Relaxed structures: Fm-3m Pt(110) on Pm-3m AuZn(110)

4 cells of Pt(110) on 3 of AuZn(110), with [1-10] along [1-11]; the film is strained by −2.3% and −2.3% in the plane and +4.2% along its normal. The learned potential PET-MAD placed the film on the substrate, for up to three pairs of terminations. DFT then relaxed up to 6 Å on each side of the interface, with the rest of the substrate held and the rest of the film rigid, and the same atoms of each slab alone.

The interface (Au18Pt36Zn18), relaxed in r2SCAN+rVV10:
72
Lattice="3.1399 4.4404 0 -6.2797 4.4404 0 0 0 38.4" pbc="T T F"
Zn -4.712 4.438 6.869
Zn -1.573 4.438 6.869
Zn 1.567 4.438 6.869
Au -0.004 2.216 6.958
Au -3.144 6.657 6.958
Au -0.004 6.657 6.958
Zn -1.573 2.22 9.14
Zn 1.567 2.22 9.14
Zn -1.573 6.661 9.14
Au -3.14 4.438 9.175
Au 0 4.438 9.175
Au -3.14 8.879 9.175
Au -3.14 2.22 11.358
Au 0 2.22 11.358
Zn -4.71 4.44 11.358
Zn -1.57 4.44 11.358
Zn 1.57 4.44 11.358
Au -3.14 6.661 11.358
Au 0.09 4.615 13.519
Au -3.195 8.76 13.481
Zn 1.487 2.123 13.568
Au -3.186 4.296 13.573
Zn -1.297 2.294 13.677
Zn -1.77 6.579 13.904
Au -2.901 2.161 15.693
Zn -1.32 4.423 15.671
Zn -5.382 4.938 15.734
Au -3.824 7.191 15.876
Au -0.268 2.447 16.987
Au -3.342 4.615 17.219
Zn 1.295 4.699 17.222
Zn -1.742 6.84 17.408
Au -5.823 4.59 18.47
Au -0.927 4.673 18.559
Zn -2.52 2.476 18.911
Zn -4.209 6.796 18.852
Pt 1.358 4.632 20.04
Pt -1.804 6.868 20.037
Pt -0.208 2.405 20.082
Pt -3.377 4.645 20.101
Pt -5.724 4.634 21.517
Pt -1.002 4.639 21.52
Pt -2.577 2.414 21.565
Pt -4.147 6.862 21.561
Pt -0.222 2.415 22.987
Pt -3.364 4.637 22.984
Pt 1.347 4.636 22.975
Pt -1.794 6.858 22.974
Pt -2.578 2.418 24.43
Pt -5.72 4.634 24.428
Pt -1.008 4.64 24.425
Pt -4.149 6.856 24.429
Pt -0.224 2.417 25.865
Pt -3.363 4.637 25.865
Pt 1.346 4.637 25.865
Pt -1.793 6.858 25.865
Pt -2.579 2.417 27.297
Pt -5.719 4.637 27.297
Pt -1.009 4.637 27.297
Pt -4.149 6.857 27.297
Pt -0.224 2.417 28.756
Pt -3.364 4.637 28.756
Pt 1.346 4.637 28.756
Pt -1.794 6.857 28.756
Pt -2.577 2.414 30.266
Pt -5.717 4.634 30.266
Pt -1.007 4.634 30.266
Pt -4.147 6.855 30.266
Pt -0.221 2.415 31.547
Pt -3.36 4.635 31.547
Pt 1.349 4.635 31.547
Pt -1.79 6.855 31.547

The strained slab of Fm-3m Pt(110) alone (Pt36), relaxed in r2SCAN+rVV10:
36
Lattice="3.1399 4.4404 0 -6.2797 4.4404 0 0 0 25.6" pbc="T T F"
Pt -0.22 2.417 7.177
Pt -3.36 4.637 7.177
Pt 1.35 4.637 7.177
Pt -1.79 6.857 7.177
Pt -2.575 2.417 8.456
Pt -5.715 4.637 8.456
Pt -1.005 4.637 8.456
Pt -4.145 6.857 8.455
Pt -0.221 2.416 9.949
Pt -3.361 4.637 9.949
Pt 1.349 4.637 9.949
Pt -1.791 6.857 9.949
Pt -2.576 2.417 11.376
Pt -5.716 4.637 11.376
Pt -1.006 4.637 11.376
Pt -4.146 6.857 11.376
Pt -0.221 2.417 12.804
Pt -3.361 4.638 12.804
Pt 1.348 4.638 12.804
Pt -1.791 6.858 12.804
Pt -2.577 2.417 14.236
Pt -5.717 4.638 14.236
Pt -1.007 4.638 14.236
Pt -4.147 6.858 14.236
Pt -0.222 2.417 15.695
Pt -3.362 4.637 15.695
Pt 1.348 4.637 15.695
Pt -1.792 6.857 15.695
Pt -2.575 2.414 17.205
Pt -5.715 4.635 17.205
Pt -1.005 4.635 17.205
Pt -4.145 6.855 17.205
Pt -0.218 2.415 18.486
Pt -3.358 4.635 18.486
Pt 1.351 4.635 18.486
Pt -1.788 6.856 18.486
